Relaxed structures: F-43m ZnSe(110) on P63/mmc WSe2(0001)

4 cells of ZnSe(110) on 10 of WSe2(0001), with [001] along [1-100]; the film is strained by +3.3% and +1.2% in the plane and −1.2% along its normal. The learned potential PET-MAD placed the film on the substrate, for up to three pairs of terminations. DFT then relaxed up to 6 Å on each side of the interface, with the rest of the substrate held and the rest of the film rigid, and the same atoms of each slab alone.

The strained slab of F-43m ZnSe(110) alone (40 Se and 40 Zn atoms), relaxed in r2SCAN+rVV10:
80
Lattice="0 5.7146 0 -16.4966 0 0 0 0 32" pbc="T T F"
Se -13.779 4.265 7.013
Se -9.655 4.265 7.014
Se -5.531 4.264 7.013
Se -1.407 4.265 7.014
Zn -15.843 5.35 7.613
Zn -11.718 5.352 7.613
Zn -7.594 5.351 7.613
Zn -3.47 5.351 7.613
Zn -13.776 2.913 9.04
Zn -9.652 2.913 9.04
Zn -5.527 2.913 9.04
Zn -1.403 2.913 9.04
Se -15.84 1.52 9.11
Se -11.716 1.52 9.11
Se -7.591 1.52 9.111
Se -3.468 1.52 9.11
Zn -15.838 0.046 11.094
Zn -11.714 0.046 11.095
Zn -7.589 0.046 11.095
Zn -3.466 0.046 11.094
Se -13.778 4.361 11.06
Se -9.653 4.361 11.06
Se -5.53 4.362 11.061
Se -1.406 4.361 11.06
Se -15.84 1.522 13.043
Se -11.716 1.522 13.043
Se -7.592 1.522 13.043
Se -3.468 1.522 13.043
Zn -13.778 2.914 13.043
Zn -9.654 2.914 13.043
Zn -5.53 2.914 13.043
Zn -1.406 2.914 13.043
Zn -15.84 0.057 15.015
Zn -11.716 0.057 15.015
Zn -7.592 0.057 15.015
Zn -3.468 0.057 15.015
Se -13.778 4.38 15.014
Se -9.654 4.38 15.014
Se -5.53 4.38 15.014
Se -1.406 4.38 15.014
Se -15.84 1.522 16.986
Se -11.716 1.522 16.986
Se -7.592 1.522 16.986
Se -3.468 1.522 16.986
Zn -13.778 2.914 16.987
Zn -9.654 2.914 16.987
Zn -5.53 2.914 16.987
Zn -1.406 2.914 16.987
Zn -15.84 0.057 18.958
Zn -11.716 0.057 18.958
Zn -7.592 0.057 18.958
Zn -3.468 0.057 18.958
Se -13.778 4.38 18.958
Se -9.654 4.38 18.958
Se -5.53 4.38 18.958
Se -1.406 4.38 18.958
Se -15.84 1.506 20.942
Se -11.716 1.506 20.942
Se -7.591 1.506 20.942
Se -3.467 1.506 20.942
Zn -13.776 2.905 20.907
Zn -9.652 2.905 20.907
Zn -5.528 2.905 20.907
Zn -1.404 2.905 20.907
Se -13.778 4.379 22.892
Se -9.654 4.379 22.892
Se -5.53 4.379 22.892
Se -1.406 4.379 22.892
Zn -15.839 0.057 22.963
Zn -11.714 0.057 22.963
Zn -7.59 0.057 22.963
Zn -3.466 0.057 22.963
Zn -13.781 2.493 24.386
Zn -9.657 2.493 24.386
Zn -5.533 2.493 24.386
Zn -1.409 2.493 24.386
Se -15.842 1.412 24.987
Se -11.717 1.412 24.987
Se -7.593 1.412 24.987
Se -3.469 1.412 24.987
